Relaxed surfaces of La2WO6 (P212121)

Miller indices refer to the conventional cell with roughly a = 5.5 Å, b = 9.4 Å, c = 10.4 Å. A slab's termination, or an adsorbate's site, needn't be the most stable one. Unless it was free, the lattice is the bulk crystal's, which may come from another functional.

A (121) slab (32 La, 96 O and 16 W atoms), relaxed in r2SCAN+U with the first 64 atoms held:
144
Lattice="11.7372 0 0 -5.1096 13.5108 0 0 0 29.9257" pbc="T T F"
La 3.108 9.801 12.044
O 3.333 7.394 12.243
O 0.222 0.699 12.302
O -0.591 9.363 12.362
La 5.372 6.073 12.689
O -3.804 10.276 12.728
W 0.914 2.5 12.846
O 4.804 3.606 12.811
O 1.487 11.273 12.919
O 7.228 4.509 13.083
O 8.341 2.163 13.204
W 6.573 2.737 13.173
La 9.629 4.303 13.266
La -2.621 8.231 13.279
La -3.177 12.605 13.262
O 5.717 0.996 13.368
O 6.531 8.078 13.536
La 9.92 0.29 13.635
W 6.164 9.939 13.607
O 2.281 1.492 13.679
O 1.591 3.998 13.714
O -0.85 11.919 13.698
W 0.085 10.272 13.835
La 1.622 6.48 13.874
O 1.508 8.927 14.019
O 6.277 11.866 13.988
O -0.509 2.353 14.196
O 4.396 9.924 14.181
O 3.905 5.775 14.634
O -0.705 6.063 14.573
La 3.621 3.113 14.871
O -1.282 9.468 14.866
O 6.206 2.86 15.031
O 8.695 6.859 15.197
O 2.954 13.452 15.209
O 7.02 9.793 15.353
La 0.553 13.274 15.421
O 0.778 10.866 15.62
O 9.404 4.172 15.679
O -3.146 12.835 15.738
O 10.488 0.238 16.104
La 2.817 9.545 16.066
W -1.64 5.972 16.222
O 2.249 7.079 16.187
O 4.042 1.234 16.296
W 4.018 6.21 16.549
O 4.673 7.982 16.459
La -0.623 2.567 16.638
O 5.786 5.636 16.58
La 7.074 7.775 16.643
O 3.162 4.468 16.744
La 6.562 11.704 16.655
O 3.976 11.551 16.912
La 7.365 3.763 17.012
W 3.609 13.411 16.983
O 1.705 1.88 17.074
O -0.274 4.964 17.055
O -0.964 7.47 17.09
W 2.64 0.234 17.211
La -0.932 9.952 17.251
O 8.832 1.827 17.364
O -1.046 12.399 17.395
O 8.674 5.826 17.573
O 1.841 13.397 17.558
O -0.531 12.593 7.794
O -3.035 13.501 8.429
O 7.874 6.74 8.491
La 5.648 6 8.913
O -2.348 10.759 8.942
O 5.852 3.72 8.969
O 1.906 5.875 9.069
W -1.62 12.532 9.111
O -1.231 6.901 9.441
O 7.496 0.183 9.499
La 7.871 2.607 9.478
O 4.067 7.656 9.484
O 9.856 1.092 9.603
O 5.719 12.215 9.654
O 3.232 11.17 9.786
La 0.507 0.675 9.948
O 9.097 4.653 9.886
La -0.684 9.269 9.959
W 3.955 12.789 10.004
La -0.073 4.978 10.112
W 8.727 6.561 10.094
O 4.102 0.538 10.223
La 7.402 10.465 10.319
W 2.665 6.877 10.389
O 1.674 8.453 10.402
O -0.377 11.524 10.368
La 4.204 2.944 10.556
O -2.963 8.434 10.64
O 4.065 5.365 10.679
O 6.943 6.332 10.831
O -3.331 12.399 10.891
O 1.777 2.611 11.138
O 6.469 2.255 11.269
La 0.859 13.116 11.422
O 1.245 6.013 11.56
O -0.509 3.408 11.824
O 5.498 10.022 11.839
O 3.709 12.822 11.79
O -2.207 6.262 11.926
O 1.368 9.254 18.02
O -3.254 9.518 18.087
La 1.074 6.573 18.258
O -3.832 12.948 18.274
O 3.655 6.332 18.44
O 6.056 10.183 18.394
O 5.538 3.635 18.651
O 4.379 13.214 18.836
La 3.208 3.298 18.932
O 3.353 0.853 18.992
O -0.81 2.78 18.977
O 6.862 7.579 19.045
O 8.062 3.793 19.341
O -0.457 10.484 19.536
La 0.282 13.028 19.478
O 1.318 4.603 19.567
La 4.297 10.969 19.645
W 7.447 9.44 19.671
O 2.048 11.327 19.811
O 6.481 1.53 19.953
La 8.65 5.946 19.96
O 0.38 7.905 20.047
La 8.88 1.765 20.075
W 1.281 9.505 20.053
La 4.939 7.14 20.222
O 3.051 8.889 20.191
W -0.011 3.445 20.436
La 1.785 0.045 20.531
W 6.215 3.463 20.48
O -3.802 11.031 20.485
O 1.555 2.37 20.704
O 6.432 5.405 20.734
O -3.021 8.504 20.683
O -1.016 4.92 20.828
O 5.873 9.269 20.76
O 4.535 3.403 21.083
O -1.462 12.558 21.247
O 10.801 2.268 21.503
La -1.543 10.324 21.494
O 7.418 3.025 21.745
O 0.757 9.886 21.76

A (101) slab (24 La, 72 O and 12 W atoms), relaxed in r2SCAN+U with the first 42 atoms held:
108
Lattice="9.4184 0 0 0 11.7372 0 0 0 30.0859" pbc="T T F"
La 2.637 1.932 12.182
O 3.674 11.387 12.158
O 5.54 5.887 12.579
O 0.831 0.222 12.663
La 7.347 4.177 13.061
O 8.383 6.46 13.085
O 8.138 1.849 13.249
La 2.072 9.92 13.3
O 1.388 5.717 13.619
La 5.699 11.671 13.901
O 5.99 9.086 13.97
O 4.253 1.964 14.073
O 3.444 8.064 14.146
O 1.266 2.281 14.192
La 3.719 5.663 14.166
W 9.384 0.914 14.333
O 0.457 8.341 14.342
O 8.03 11.25 14.255
W 0.035 6.573 14.732
O 5.745 4.063 14.916
O 3.878 10.488 14.983
O 8.587 4.804 15.103
O 1.036 11.229 15.17
W 4.744 8.719 15.354
O 5.166 6.951 15.744
W 4.675 2.64 15.753
O 3.321 4.042 15.831
O 5.975 1.273 15.894
O 8.153 7.228 15.94
La 8.428 9.629 15.92
O 8.962 1.591 16.013
O 1.281 6.206 16.115
La 0.99 3.621 16.185
O 6.097 9.575 16.467
O 3.429 1.705 16.837
La 6.781 5.372 16.786
O 3.674 8.832 17.001
La 2.637 11.115 17.025
O 5.54 3.333 17.422
O 0.831 9.404 17.507
La 7.347 1.622 17.904
O 8.383 3.905 17.928
O 0.695 2.677 7.92
O 7.587 4.088 8.473
O 8.044 8.819 8.529
La 7.821 6.404 8.608
O 1.202 8.265 8.607
La 1.9 0.816 8.724
O 5.768 0.038 9.045
O 0.441 5.126 9.05
La 5.783 2.515 9.18
O 4.316 4.471 9.24
W 9.177 3.385 9.326
O 3.279 10.677 9.334
O 0.349 10.912 9.377
O 7.94 1.912 9.554
La 3.291 8.359 9.565
W 9.374 9.121 9.728
O 5.869 6.529 10.034
O 3.777 1.383 10.081
O 0.98 2.049 10.367
W 4.734 11.296 10.445
O 8.675 7.293 10.458
O 5.142 9.516 10.761
W 4.677 5.172 10.87
O 3.322 6.559 10.95
O 5.91 3.732 11.139
O 1.479 8.777 11.094
La 8.418 0.355 11.175
O 8.954 4.041 11.153
O 8.29 9.727 11.209
La 0.975 5.993 11.349
O 6.054 0.401 11.582
La 6.787 7.94 11.94
O 3.381 4.268 11.959
La 2.077 7.352 18.146
O 8.09 11.023 18.127
O 1.345 3.154 18.504
La 5.684 9.299 18.737
La 3.708 3.2 18.911
O 3.581 5.565 18.877
O 4.245 11.251 18.933
O 1.201 11.56 18.947
O 6.189 6.514 18.992
O 8.032 8.733 19.136
W 9.386 10.12 19.216
O 0.432 5.776 19.325
W 0.025 3.996 19.641
O 3.966 7.999 19.628
O 5.689 1.506 19.719
O 8.487 2.171 20.005
O 1.16 8.762 20.052
W 4.665 6.171 20.358
O 3.231 1.643 20.532
La 8 6.932 20.521
O 5.058 4.38 20.709
W 4.468 0.17 20.76
O 7.988 4.615 20.752
O 9.025 10.821 20.846
La 1.074 1.039 20.906
O 1.059 3.517 21.041
O 5.15 10.166 21.036
La 6.609 2.738 21.362
O 5.911 7.026 21.479
La 3.112 8.888 21.478
O 3.335 6.473 21.557
O 2.878 11.204 21.613
O 5.404 0.877 22.166

A (001) slab (8 La, 24 O and 4 W atoms), relaxed in r2SCAN+U with the first 12 atoms held:
36
Lattice="5.4759 0 0 0 9.4184 0 0 0 26.1188" pbc="T T F"
O 1.179 1.036 11.097
La 2.873 2.637 11.862
W 5.251 9.384 11.965
O 3.856 8.138 12.286
O 4.531 4.253 12.772
O 0.988 5.975 13.011
O 4.488 1.266 13.108
O 0.945 8.962 13.347
O 1.62 3.429 13.833
W 0.225 4.675 14.154
La 2.603 7.347 14.257
O 4.297 5.745 15.022
O 2.562 4.111 7.48
O 1.513 0.556 8.336
W 2.581 4.888 9.024
O 1.232 6.133 9.018
La 0.181 2.025 9.1
O 3.717 6.358 9.247
La 2.423 8.535 9.691
O 3.938 3.859 9.994
O 1.41 3.87 10.213
O 4.116 0.823 10.501
O 0.454 8.033 10.787
La 5.305 5.754 10.896
La 0.171 1.044 15.223
O 5.022 3.324 15.332
O 1.36 5.532 15.618
O 4.066 8.579 15.906
O 1.538 8.568 16.125
La 3.053 3.826 16.428
O 1.759 1.649 16.872
La 5.295 6.734 17.019
W 2.895 0.179 17.095
O 4.244 1.424 17.101
O 3.962 5.265 17.783
O 2.914 8.82 18.638

A (011) slab (16 La, 48 O and 8 W atoms), relaxed in r2SCAN+U:
72
Lattice="5.4759 0 0 0 14.0172 0 0 0 30.4488" pbc="T T F"
O 4.117 10.283 8.08
O 1.007 9.071 8.337
O 0.901 12.063 8.775
O 1.657 4.18 8.882
La 2.492 2.24 9.032
W 0.135 10.506 9.046
O 0.357 1.288 9.085
La 2.877 8.657 9.605
O 3.706 0.289 10.318
O 4.195 2.932 10.597
La 0.408 4.75 10.602
O 1.455 10.158 10.621
O 4.392 10.462 10.553
O 1.912 6.745 10.703
W 5.247 1.221 10.821
La 2.617 12.271 11.029
O 1.3 2.535 11.201
O 0.835 13.839 11.459
O 3.79 8.08 11.848
O 4.039 5.401 12.274
W 2.665 6.737 12.464
La 5.447 9.806 12.634
O 4.599 1.378 12.675
O 1.505 5.115 12.753
La 3.016 3.127 12.866
O 4.126 12.026 12.943
O 1.204 7.774 13.156
O 1.596 11.515 13.155
La 0.185 13.67 13.873
O 3.236 6.786 14.326
O 3.786 9.863 14.352
La 5.455 5.977 14.462
W 3.015 11.604 14.535
O 4.575 3.645 14.706
O 2.411 13.434 14.672
O 1.671 2.269 14.79
O 1.837 10.815 15.743
O 4.409 12.191 15.659
O 5.149 1.026 15.776
W 0.277 2.857 15.914
La 2.717 8.483 15.987
O 1.048 4.598 16.096
O 0.498 7.674 16.123
La 2.923 0.79 16.575
O 4.334 2.946 17.293
O 3.942 6.686 17.292
O 1.388 2.434 17.505
La 0.278 11.333 17.583
O 4.243 9.345 17.696
La 2.709 4.654 17.815
O 1.861 13.083 17.773
W 5.403 7.723 17.985
O 1.301 9.059 18.175
O 1.052 6.38 18.6
O 3.573 0.621 18.989
O 4.038 11.926 19.248
La 5.355 2.189 19.42
W 2.509 13.24 19.627
O 4.65 7.715 19.745
O 4.193 4.302 19.827
La 3.146 9.711 19.847
O 1.654 3.998 19.896
O 1.457 11.528 19.852
O 0.968 0.155 20.13
La 0.139 5.804 20.844
W 2.873 3.954 21.402
La 5.23 12.221 21.417
O 3.095 13.172 21.363
O 4.395 10.281 21.567
O 3.639 2.397 21.674
O 3.745 5.39 22.112
O 1.379 4.177 22.369
